Relaxed structures from a DFT study of O at the asymmetric 61.9° grain boundary (1 -5 5)/(-7 -1 1) (Σ17) in fluorite CoSi2

They can include metastable forms and reference structures, such as a clean host or a free molecule. Learned potentials proposed many of the starting structures, and made any amorphous part.

The guest in the perfect crystal (Co48OSi96), relaxed in r2SCAN:
145
Lattice="13.0204 0 0 -4.3401 12.2757 0 -4.3401 -6.1379 11.276" pbc="T T T"
Si 1.069 -0.781 1.874
Si 7.686 -0.829 1.874
Co 3.201 -0.072 1.874
Co 9.786 0 1.873
Si 5.706 0.603 1.872
Si -1.076 0.778 1.872
O 4.342 1.538 1.873
Si 9.76 2.299 1.873
Si 2.978 2.474 1.873
Co -1.102 3.077 1.872
Co 5.483 3.149 1.871
Si 0.998 3.906 1.871
Si 7.615 3.858 1.871
Si -1.107 5.39 1.874
Si 5.436 5.395 1.873
Co 1.077 6.158 1.871
Co 7.604 6.153 1.872
Si -3.25 6.907 1.871
Si 3.254 6.903 1.87
Si 7.594 8.446 1.874
Si 1.09 8.45 1.874
Co -3.26 9.2 1.873
Co 3.267 9.194 1.873
Si -1.092 9.958 1.872
Si 5.451 9.963 1.871
Si 4.357 -0.81 3.776
Si 10.85 -0.77 3.761
Co -0.013 0.001 3.757
Co 6.535 -0.009 3.762
Si 2.124 0.77 3.776
Si 8.706 0.772 3.759
Si -0.021 2.307 3.762
Si 6.561 2.309 3.777
Co 2.151 3.089 3.762
Co 8.698 3.078 3.756
Si -2.165 3.846 3.758
Si 4.33 3.887 3.773
Si 2.162 5.394 3.761
Si 8.68 5.379 3.756
Co -2.171 6.144 3.757
Co 4.339 6.157 3.755
Si -0.002 6.907 3.757
Si 6.517 6.91 3.754
Si -2.172 8.443 3.756
Si 4.346 8.446 3.761
Co 0.004 9.196 3.756
Co 6.514 9.209 3.757
Si -4.337 9.975 3.754
Si 2.182 9.961 3.759
Co 1.088 -3.063 5.634
Co 7.6 -3.069 5.639
Si 3.259 -2.297 5.631
Si 9.769 -2.298 5.631
Si 1.086 -0.764 5.633
Si 7.607 -0.771 5.649
Co -3.248 0.003 5.639
Co 3.262 0.01 5.622
Si -1.084 0.772 5.638
Si 5.434 0.768 5.631
Si -3.251 2.306 5.64
Si 3.252 2.309 5.633
Co -1.087 3.075 5.639
Co 5.424 3.068 5.621
Si 1.077 3.849 5.646
Si 7.6 3.841 5.632
Si -1.085 5.376 5.633
Si 5.425 5.375 5.631
Co 1.084 6.146 5.638
Co 7.595 6.14 5.634
Si -3.255 6.912 5.632
Si 3.257 6.912 5.637
Si -5.421 8.441 5.634
Si 1.087 8.442 5.64
Si 2.168 -3.832 7.515
Si 8.685 -3.837 7.514
Co -2.166 -3.066 7.506
Co 4.336 -3.061 7.51
Si 0.004 -2.3 7.512
Si 6.508 -2.296 7.507
Si -2.164 -0.765 7.514
Si 4.34 -0.761 7.508
Co 0.007 0 7.511
Co 6.51 0.005 7.514
Si -4.341 0.775 7.507
Si 2.176 0.771 7.506
Si 0.005 2.301 7.509
Si 6.508 2.306 7.508
Co -4.344 3.076 7.512
Co 2.174 3.072 7.514
Si -2.173 3.842 7.512
Si 4.345 3.838 7.506
Si -4.341 5.377 7.515
Si 2.176 5.372 7.508
Co -2.17 6.143 7.507
Co 4.347 6.138 7.509
Si -6.504 6.909 7.513
Si -0.001 6.913 7.512
Si -1.091 -3.829 9.39
Si 5.428 -3.833 9.383
Co 1.082 -3.071 9.399
Co 7.592 -3.064 9.382
Si -3.263 -2.29 9.372
Si 3.258 -2.297 9.387
Si 1.085 -0.764 9.39
Si 7.596 -0.764 9.39
Co -3.256 0.007 9.382
Co 3.256 0.002 9.387
Si -1.084 0.773 9.381
Si 5.425 0.773 9.386
Si -3.253 2.302 9.384
Si 3.259 2.303 9.389
Co -1.08 3.069 9.382
Co 5.429 3.075 9.387
Si -5.421 3.84 9.389
Si 1.088 3.839 9.388
Si -1.073 5.366 9.375
Si 5.424 5.374 9.389
Co -5.42 6.147 9.4
Co 1.091 6.139 9.381
Si -3.248 6.906 9.388
Si 3.255 6.909 9.381
Si -2.217 -5.37 11.244
Si 2.22 -3.831 11.245
Si -0.013 -2.251 11.245
Si -4.326 5.328 11.248
Si 4.365 -5.368 11.259
Si -4.362 -3.833 11.261
Co -2.191 -3.052 11.259
Co 4.356 -3.063 11.264
Si 6.514 -2.292 11.26
Si 4.341 -0.76 11.267
Si -2.178 -0.746 11.261
Co -0.001 0.019 11.264
Co 6.51 0.006 11.264
Si -4.342 0.768 11.259
Si 2.176 0.771 11.265
Si -6.513 2.304 11.267
Si 0.006 2.308 11.263
Co -4.336 3.057 11.266
Co 2.174 3.07 11.264
Si -2.159 3.821 11.26
Si 4.344 3.835 11.265
Si 2.169 5.368 11.262
Co -2.147 6.126 11.259
Co 4.327 6.137 11.265
